Relaxed structures: amorphous Sn40Ga36Al24 oxide

A learned potential made each cell by melting and quenching, and DFT then relaxed it at 0 K.

A cell of the glass, with its volume free (Al9Ga13O63Sn15), relaxed in r2SCAN+rVV10:
100
Lattice="10.6711 0 0 0 10.6711 0 0 0 10.6711" pbc="T T T"
O 0.469 2.25 0.265
Ga 1.56 3.748 0.404
O 5.115 10.368 0.542
O 9.34 7.31 0.605
O 5.908 7.305 0.651
Ga 7.557 8.079 0.662
O 3.414 5.532 0.832
Sn 3.85 1.085 0.915
O 6.305 4.2 0.995
Sn 9.277 5.375 1.186
Al 9.651 2.114 1.257
O 1.512 7.917 1.344
O 1.961 10.649 1.287
O 0.676 5.029 1.494
O 9.369 0.468 1.552
O 2.737 2.796 1.55
O 8.662 3.535 1.668
Sn 5.275 5.801 1.725
Ga 2.101 6.297 2.082
O 7.635 6.005 2.319
O 7.703 8.807 2.44
Al 1.4 9.396 2.47
Al 7.047 3.511 2.631
O 6.605 1.79 2.691
Ga 9.071 9.989 2.812
O 3.794 6.74 2.909
O 3.721 0.998 3.034
O 10.596 2.488 2.975
O 10.436 8.734 3.07
Sn 1.872 1.954 3.154
O 5.614 4.515 3.312
O 1.023 0.203 3.626
Sn 7.529 7.398 3.821
O 5.435 9.567 3.823
O 1.28 6.101 3.888
O 2.282 8.843 3.942
Sn 5.493 0.904 4.015
O 8.028 3.608 4.231
Sn 4.147 8.189 4.238
Ga 0.033 7.398 4.343
O 8.755 0.252 4.383
O 9.147 6.32 4.423
O 2.366 3.271 4.628
O 5.769 6.846 4.574
Sn 9.429 2.158 4.663
Al 5.528 5.061 4.966
Ga 1.164 4.646 5.056
O 5.081 2.544 5.17
O 10.225 3.889 5.399
Al 8.674 4.861 5.466
O 7.929 8.467 5.487
Sn 1.119 10.08 5.454
O 0.251 1.264 5.845
O 6.234 0.357 5.887
O 4.031 4.935 5.939
O 0.07 8.437 5.866
Al 3.622 3.102 6.047
Ga 7.934 10.321 5.952
O 6.872 4.929 6.127
O 3.511 7.789 6.077
O 8.37 1.876 6.497
O 1.475 5.534 6.688
Al 3.09 6.214 6.71
O 2.543 10.324 6.741
O 9.236 5.721 6.954
Sn 6.469 2.016 7.082
O 2.321 2.535 7.183
Sn 8.792 7.712 7.234
Al 0.606 2.124 7.371
O 8.753 9.759 7.52
O 4.732 2.807 7.556
Ga 6.602 5.477 7.963
Sn 3.252 8.91 7.955
O 10.515 3.562 8.091
Ga 0.114 5.51 8.175
O 7.173 7.147 8.223
O 3.383 6.876 8.308
O 10.334 7.416 8.428
O 4.979 9.534 8.384
O 0.027 0.882 8.51
O 7.212 3.648 8.534
O 6.831 0.797 8.685
Ga 3.425 2.441 8.806
Ga 9.013 3.357 9.145
O 5.144 5.117 9.138
Sn 8.764 0.116 9.275
O 1.87 9.098 9.396
O 2.547 3.897 9.522
O 2.857 0.945 9.687
Ga 3.274 5.63 9.651
O 1.272 6.012 9.71
Al 5.888 10.22 9.661
O 9.297 4.978 9.915
Ga 5.942 3.651 9.996
Sn 1.069 0.296 10.142
O 7.459 9.474 10.138
O 8.709 1.91 10.222
O 4.805 2.291 10.21
Sn 0.45 7.82 10.218
O 10.197 9.682 10.3

A cell of the glass, with its volume free (Al9Ga13O63Sn15), relaxed in r2SCAN+rVV10:
100
Lattice="10.5486 0 0 0 10.5486 0 0 0 10.5486" pbc="T T T"
O 7.918 6.264 0.216
Sn 8.863 3.32 0.279
O 1.897 4.217 0.423
Ga 0.814 1.446 0.486
O 0.01 7.393 0.546
O 6.987 2.691 0.57
O 0.766 10.076 0.618
O 5.815 0.297 0.744
Ga 1.209 5.977 0.8
Al 3.935 0.376 1.154
Sn 3.751 4.506 1.188
Sn 8.638 7.897 1.172
O 6.615 8.29 1.158
O 5.59 5.564 1.424
O 2.472 1.388 1.456
O 10.523 2.763 1.535
O 2.967 6.426 1.496
O 4.115 9.274 1.982
Sn 6.441 1.859 2.239
O 8.62 4.068 2.163
Al 5.951 9.573 2.186
Ga 0.479 9.7 2.382
O 4.611 1.255 2.643
O 0.528 5.565 2.554
O 9.257 9.177 2.594
Sn 7.121 5.188 2.741
Ga 3.033 7.903 2.652
O 7.282 0.197 2.805
O 8.427 6.718 2.851
O 3.689 3.773 3.034
Ga 10.449 3.86 3.038
O 1.237 8.169 3.064
O 0.728 0.675 3.351
Sn 2.693 1.784 3.437
O 6.369 3.389 3.527
O 6.424 8.81 3.809
Sn 10.237 6.75 3.979
Al 8.143 9.573 3.982
O 1.271 3.118 4.171
O 3.671 7.521 4.371
O 3.085 0.18 4.548
O 6.159 5.63 4.484
O 9.635 4.76 4.597
Sn 4.801 4.052 4.802
O 9.031 8.14 4.939
O 8.904 0.318 5.032
Ga 5.205 8.273 5.035
Ga 0.233 0.609 5.088
O 3.65 2.537 5.431
O 6.01 1.268 5.627
O 3.102 5.085 5.551
O 0.745 6.945 5.669
Ga 2.554 6.868 5.756
Ga 4.27 0.648 5.881
Sn 1.93 3.489 6.147
O 0.809 9.709 6.109
Al 6.733 5.734 6.198
Al 9.411 4.197 6.277
O 6.112 7.321 6.329
O 0.868 1.759 6.398
O 8.559 2.737 6.532
O 4.869 9.433 6.455
Sn 7.679 1.011 6.598
O 5.709 4.394 6.748
Sn 9.777 8.688 6.726
O 8.372 5.569 6.84
O 7.802 9.455 6.901
O 0.403 4.355 7.174
O 3.289 7.416 7.372
O 3.105 0.565 7.471
Al 6.412 8.592 7.523
Ga 1.148 0.439 7.754
O 2.807 3.647 8.051
O 9.904 10.423 8.067
O 5.147 1.92 8.385
O 9.893 7.52 8.352
Sn 3.619 9.326 8.417
O 7.391 0.904 8.706
O 6.931 7.251 8.672
O 1.626 9.306 8.718
Sn 5.645 3.79 8.768
O 5.63 9.528 8.793
Sn 8.621 5.989 8.859
Al 3.313 6.506 8.877
Ga 3.292 2.003 9.014
Ga 1.228 4.265 9.029
O 7.536 4.223 9.15
O 1.419 1.826 9.27
O 4.751 5.524 9.326
Al 8.828 0.227 9.402
O 1.717 6.095 9.355
Al 5.783 0.596 9.505
O 10.004 4.655 9.758
Ga 0.234 8.731 9.797
O 3.793 0.341 9.918
O 4.018 7.829 9.86
O 9.534 1.543 10.236
O 8.896 9.231 10.214
O 4.385 3.138 10.4
Sn 5.859 6.985 10.385

A cell of the glass, with its volume free (Al9Ga13O61Sn14), relaxed in r2SCAN+rVV10:
97
Lattice="10.4586 0 0 0 10.4586 0 0 0 10.4586" pbc="T T T"
Al 1.912 2.058 0.22
O 2.828 5.685 0.267
O 1.064 9.044 0.32
O 7.5 5.669 0.441
O 10.427 6.018 0.718
O 3.466 9.143 0.936
O 5.285 7.146 0.991
O 8.746 8.254 0.971
O 1.151 3.525 1.101
Sn 5.302 2.177 1.201
O 3.4 2.624 1.244
Ga 9.039 4.902 1.22
O 1.439 0.881 1.594
Al 5.185 9.084 1.628
O 8.878 1.442 1.808
Sn 1.849 9.404 2.162
O 5.076 0.366 2.295
Al 2.58 3.808 2.439
O 6.767 8.884 2.614
Ga 10.45 1.099 2.671
Ga 5.037 6.142 2.669
O 6.434 2.423 2.775
O 4.08 4.68 2.776
O 8.695 4.286 2.877
Sn 8.722 8.599 2.979
O 10.372 9.715 3.018
O 1.86 7.734 3.253
O 4.548 7.901 3.342
Ga 8.166 2.555 3.514
O 1.341 4.694 3.479
O 9.509 6.799 3.531
O 6.666 6.313 3.683
Al 6.009 0.815 3.798
O 2.322 2.446 3.834
O 2.784 9.928 3.895
O 10.006 2.154 4.067
O 7.708 0.812 4.297
Sn 0.896 6.412 4.424
Ga 6.213 8.091 4.389
Al 3.189 8.169 4.504
Sn 8.279 5.416 4.577
Sn 3.342 1.082 4.847
O 8.022 8.613 4.869
O 5.121 1.935 4.999
Sn 0.836 3.336 4.988
O 5.471 9.876 5.006
O 7.656 3.545 5.133
O 2.895 6.469 5.097
O 10.174 5.003 5.47
O 5.383 4.821 6.023
Sn 8.039 10.286 6.037
O 5.505 7.436 6.096
O 0.621 7.46 6.165
O 3.225 8.802 6.214
O 2.223 4.082 6.333
Ga 3.63 5.303 6.252
Sn 6.232 3.041 6.515
O 8.184 6.255 6.46
O 9.895 10.234 6.501
O 2.448 1.249 6.555
Al 5.05 9.092 6.643
O 0.164 2.471 6.828
Ga 6.426 6.114 7.134
O 7.198 1.402 7.194
O 6.884 9.217 7.327
Ga 9.886 6.471 7.419
Al 1.829 8.36 7.354
Ga 0.297 0.768 7.735
Ga 1.147 3.645 7.811
O 4.66 2.644 7.858
O 4.78 10.327 7.922
Ga 3.512 1.172 8.024
O 6.907 4.362 8.04
O 3.751 5.505 8.153
O 1.51 9.905 8.236
O 0.823 7.349 8.525
O 0.164 4.937 8.609
Sn 6.608 0.106 8.822
O 3.225 8.279 8.801
O 5.919 6.808 8.858
O 8.691 7.331 8.914
Ga 4.09 3.922 9.069
O 8.616 0.032 9.223
O 2.329 3.314 9.236
O 0.335 1.683 9.524
O 3.017 0.86 9.786
Al 7.043 4.326 9.774
Sn 4.071 6.821 9.754
Al 2.517 9.59 9.787
Sn 10.217 7.75 10.128
O 6.623 1.601 10.21
Sn 8.921 1.617 10.321
Ga 1.223 4.917 10.279
Sn 7.152 7.548 10.291
O 8.554 3.562 10.37
O 5.404 3.941 10.389
O 6.119 9.282 10.382

A cell of the glass, with its volume free (Al8Ga14O63Sn15), relaxed in r2SCAN+rVV10:
100
Lattice="10.7274 0 0 0 10.7274 0 0 0 10.7274" pbc="T T T"
O 2.948 5.217 0.008
O 8.685 0.758 0.124
Ga 1.482 6.291 0.273
Al 3.053 0.766 0.535
O 0.075 9.905 0.64
O 10.579 5.501 0.65
Sn 4.705 5.972 0.674
O 8.7 7.92 0.83
O 0.659 2.709 1.295
O 5.655 4.014 1.285
O 6.186 1.05 1.387
O 3.456 2.208 1.466
O 6.342 6.618 1.636
O 8.768 3.324 1.66
O 2.147 7.39 1.66
Sn 7.45 4.831 1.817
O 2.818 10.322 1.753
Al 10.525 4.146 1.942
Sn 1.307 9.167 1.891
Sn 8.214 1.305 1.993
O 8.292 9.961 2.435
Sn 5.188 2.489 2.487
O 1.607 4.669 2.479
Al 7.998 7.992 2.496
Ga 2.199 2.921 2.665
O 4.088 6.02 2.69
O 8.636 6.224 2.694
Ga 2.302 6.205 3.201
O 9.735 1.213 3.376
O 6.849 1.893 3.504
O 0.638 7.02 3.649
O 10.099 4.259 3.709
O 6.568 4.701 3.68
Ga 5.61 6.378 3.681
O 0.606 9.636 3.732
Al 9.578 10.107 3.7
O 6.564 7.961 3.752
O 3.84 3.005 3.892
O 9.041 8.287 4.096
O 1.5 2.345 4.315
Sn 9.708 6.13 4.402
Sn 10.301 2.553 4.961
O 2.767 6.854 5.011
Ga 7.404 8.892 5.126
O 8.549 10.541 5.137
Sn 1.208 8.218 5.241
O 5.986 10.221 5.343
Sn 7.13 1.25 5.388
O 8.33 2.932 5.419
Ga 2.881 2.747 5.573
O 5.322 5.892 5.558
O 2.736 9.713 5.635
Sn 6.865 4.406 5.65
O 8.201 5.934 5.786
O 5.678 2.645 5.885
O 10.613 6.837 6.129
Al 3.681 5.931 6.198
O 10.682 0.962 6.26
O 0.2 3.903 6.286
Ga 4.466 9.95 6.398
O 3.284 4.251 6.597
Al 1.532 0.012 6.692
O 0.374 9.32 6.674
O 8.184 8.76 6.822
O 2.524 1.496 6.904
Ga 9.451 10.307 6.875
O 7.664 1.209 7.374
Sn 9.018 7.044 7.423
O 4.835 0.569 7.615
O 4.757 8.556 7.631
O 6.865 4.06 7.667
O 3.155 6.406 7.84
Sn 5.87 2.276 7.905
Ga 10.486 4.018 7.997
O 2.459 10.069 8.225
O 7.106 6.903 8.396
O 9.413 5.414 8.531
Al 3.303 0.983 8.584
O 9.462 10.627 8.688
O 4.092 2.706 8.802
Sn 3.26 4.525 8.77
Sn 3.062 8.233 8.842
Ga 6.032 8.263 8.998
Al 8.549 1.408 9.086
O 9.864 2.626 9.138
O 1.325 4.003 9.084
Ga 6.9 5.205 9.069
O 9.57 7.875 9.198
O 5.132 5.147 9.549
O 6.843 1.926 9.605
O 1.465 7.632 9.771
O 2.016 1.308 9.922
O 6.966 9.601 9.861
O 4.266 0.263 10.099
Ga 0.705 2.531 10.19
O 4.585 7.766 10.185
Ga 6.058 0.406 10.416
Ga 9.271 6.448 10.399
Sn 9.132 9.508 10.367
O 7.874 5.235 10.605

A cell of the glass, with its volume free (Al9Ga13O63Sn15), relaxed in r2SCAN+rVV10:
100
Lattice="10.4454 0 0 0 10.4454 0 0 0 10.4454" pbc="T T T"
O 0.943 8.848 0.019
Al 1.858 7.218 0.131
Ga 2.571 2.842 0.254
O 7.989 10.162 0.315
O 0.211 6.304 0.418
O 2.714 0.983 0.566
Sn 6.616 1.141 0.591
Al 7.73 4.001 0.648
O 0.039 0.627 0.957
Al 5.114 5.163 1.006
Sn 9.62 9.201 1.092
O 1.199 3.407 1.378
Sn 4.802 8.598 1.401
O 3.812 3.919 1.462
O 2.555 6.456 1.616
O 5.333 6.768 1.68
Sn 9.85 2.392 1.79
O 9.072 4.314 1.918
O 6.535 4.537 1.918
O 5.232 1.443 2.124
O 7.817 1.737 2.215
Ga 9.901 6.044 2.158
Ga 2.485 0.271 2.284
Ga 2.173 4.712 2.314
O 0.187 7.991 2.484
O 6.192 9.432 2.597
O 8.233 6.691 2.67
O 3.265 9.041 2.655
O 8.898 9.642 3.007
Ga 1.959 7.414 3.125
Ga 4.163 2.916 3.234
O 0.998 0.016 3.322
O 2.675 1.805 3.28
O 0.874 5.623 3.388
Al 7.152 5.345 3.465
Sn 6.565 1.036 3.677
Sn 7.513 8.36 3.687
O 10.098 2.165 3.806
O 2.947 4.24 3.962
Al 10.384 9.219 4.059
O 5.685 4.577 4.508
O 6.619 6.786 4.472
O 5.03 2.005 4.621
O 3.276 6.711 4.604
O 1.391 8.34 4.664
Sn 1.409 1.368 4.836
O 8.507 4.93 4.779
O 6.995 9.994 4.978
Al 1.737 5.055 5.071
O 7.435 2.273 5.15
O 9.103 8.147 5.204
Ga 4.997 6.25 5.256
Sn 9.195 3.118 5.37
O 3.121 0.126 5.502
O 0.707 3.597 5.531
Sn 3.179 8.616 5.453
O 10.355 10.414 5.581
Ga 5.879 3.24 5.822
Ga 9.182 6.343 5.825
O 5.116 8.216 5.808
O 0.558 6.211 5.859
Al 6.241 9.42 6.456
O 2.121 1.935 6.682
O 2.442 4.918 6.846
Al 3.64 1 7.049
Sn 9.584 9.314 7.039
O 4.891 5.75 7.077
O 4.829 2.381 7.26
O 9.555 2.613 7.3
O 2.794 8.024 7.316
O 6.862 3.965 7.373
O 5.037 10.238 7.423
O 8.226 6.455 7.452
Ga 1.419 6.573 7.502
O 7.652 9.246 7.534
Sn 1.126 3.391 7.685
O 0.014 7.796 8.003
O 0.163 5.079 8.248
Sn 6.491 5.808 8.302
Ga 3.604 5.1 8.405
O 2.835 0.076 8.461
Ga 6.237 2.593 8.464
O 9.927 0.079 8.606
Sn 4.113 8.891 8.661
O 7.42 1.25 8.775
O 5.9 7.788 8.796
Al 9.191 1.777 8.88
O 2.859 3.486 9.024
O 2.363 6.318 9.143
Sn 9.445 6.347 9.234
O 0.669 2.175 9.289
Ga 7.233 9.051 9.417
Sn 1.257 0.263 9.68
O 5.032 5.256 9.663
O 7.807 5.279 9.828
O 8.587 7.929 10.17
O 6.181 2.985 10.315
O 5.507 9.885 10.291
O 8.823 2.683 10.436
O 3.4 8.313 10.408

A cell of the glass, with its volume free (Al9Ga13O61Sn14), relaxed in r2SCAN+rVV10:
97
Lattice="10.5367 0 0 0 10.5367 0 0 0 10.5367" pbc="T T T"
O 3.75 0.367 0.055
Ga 5.702 2.935 0.301
O 7.469 3.493 0.279
O 3.579 5.664 0.354
Al 1.888 1.565 0.544
O 0.737 5.102 0.522
Al 7.229 0.088 0.569
Sn 9.149 2.468 0.883
O 6.512 6.222 1.037
O 8.789 0.563 1.08
O 6.048 1.214 1.209
O 0.527 2.423 1.283
Sn 0.537 6.891 1.314
O 7.074 9.02 1.261
Ga 8.059 5.322 1.662
O 5.138 3.574 1.902
Sn 4.39 0.401 1.976
O 2.439 3.906 2.015
Sn 5.569 7.683 1.96
O 2.593 1.209 2.135
O 1.759 8.179 2.112
O 9.329 4.012 2.154
Ga 3.932 4.952 2.188
O 9.209 6.994 2.174
Al 0.642 4.049 2.311
Ga 8.295 8.722 2.588
O 4.365 9.103 2.666
O 4.153 6.628 2.982
O 0.682 5.751 3.075
O 7.058 4.948 3.287
O 7.034 7.513 3.451
Sn 2.911 2.56 3.662
O 4.564 1.217 3.786
Sn 2.765 8.017 3.814
O 0.954 3.084 3.886
O 9.55 8.631 3.948
O 7.187 10.04 3.919
Ga 5.874 3.702 3.988
Al 10.109 6.811 3.982
O 4.061 4.116 4.097
O 2.042 9.76 4.505
Al 7.088 6.066 4.691
O 6.66 2.241 4.787
Ga 5.936 0.466 4.917
O 8.905 6.032 5.044
O 0.878 7.441 5.109
Ga 7.619 8.707 5.089
O 10.086 0.757 5.393
O 2.542 1.73 5.514
Sn 0.175 9.437 5.51
O 4.661 9.626 5.582
Sn 0.581 2.407 5.712
O 6.245 4.824 5.654
O 3.366 7.318 5.706
O 6.5 7.406 5.81
O 9.282 3.243 5.999
Ga 3.039 10.498 6.013
O 0.834 4.801 6.145
Ga 7.711 2.291 6.302
Al 9.607 4.956 6.272
O 8.873 8.851 6.426
Al 4.966 7.916 6.521
O 7.136 0.524 6.583
Sn 1.899 6.331 6.814
O 3.72 3.855 6.928
O 1.514 9.844 7.019
Sn 5.491 4.574 7.508
O 1.102 2.212 7.671
O 7.135 3.258 7.745
O 4.552 6.527 7.72
O 3.806 0.618 7.766
O 0.474 7.498 7.788
O 5.763 8.896 7.81
O 9.205 5.349 7.897
Sn 7.788 9.713 7.962
Sn 3.173 2.462 8.184
O 9.671 10.42 8.455
O 2.279 5.668 8.731
Al 10.501 1.421 8.787
O 6.575 5.401 8.934
Sn 1.017 9.209 8.883
Ga 9.616 6.826 8.99
O 8.109 8.008 9.022
Ga 8.164 4.235 9.082
O 2.964 8.566 9.051
O 4.872 3.131 9.215
Sn 4.655 9.852 9.157
O 9.469 2.685 9.41
Ga 3.764 6.845 9.415
O 6.673 0.055 9.457
O 1.122 0.513 9.852
Ga 6.855 6.936 9.869
O 2.34 2.927 9.963
O 0.093 8 10.247
Al 2.226 4.674 10.265
O 8.721 5.761 10.338
O 5.164 7.979 10.314
